Relaxed crystal structures

Ti4C3P (R-3m), relaxed in r2SCAN:
{"group": "R-3m", "cell": {"a": 3.137, "c": 32.008}, "sites": [["Ti", "6c", 0, 0, 0.1124], ["Ti", "6c", 0, 0, 0.3708], ["C", "3a", 0, 0, 0], ["C", "6c", 0, 0, 0.255], ["P", "3b", 0, 0, 0.5]]}

Ti4CH3 (R-3m), relaxed in r2SCAN:
{"group": "R-3m", "cell": {"a": 3.035, "c": 28.652}, "sites": [["Ti", "6c", 0, 0, 0.1262], ["Ti", "6c", 0, 0, 0.3735], ["C", "3a", 0, 0, 0], ["H", "3b", 0, 0, 0.5], ["H", "6c", 0, 0, 0.2492]]}

Ti4C2ON (R-3m), relaxed in r2SCAN:
{"group": "R-3m", "cell": {"a": 3.023, "c": 30.012}, "sites": [["Ti", "6c", 0, 0, 0.1211], ["Ti", "6c", 0, 0, 0.3751], ["N", "3a", 0, 0, 0], ["C", "6c", 0, 0, 0.2501], ["O", "3b", 0, 0, 0.5]]}
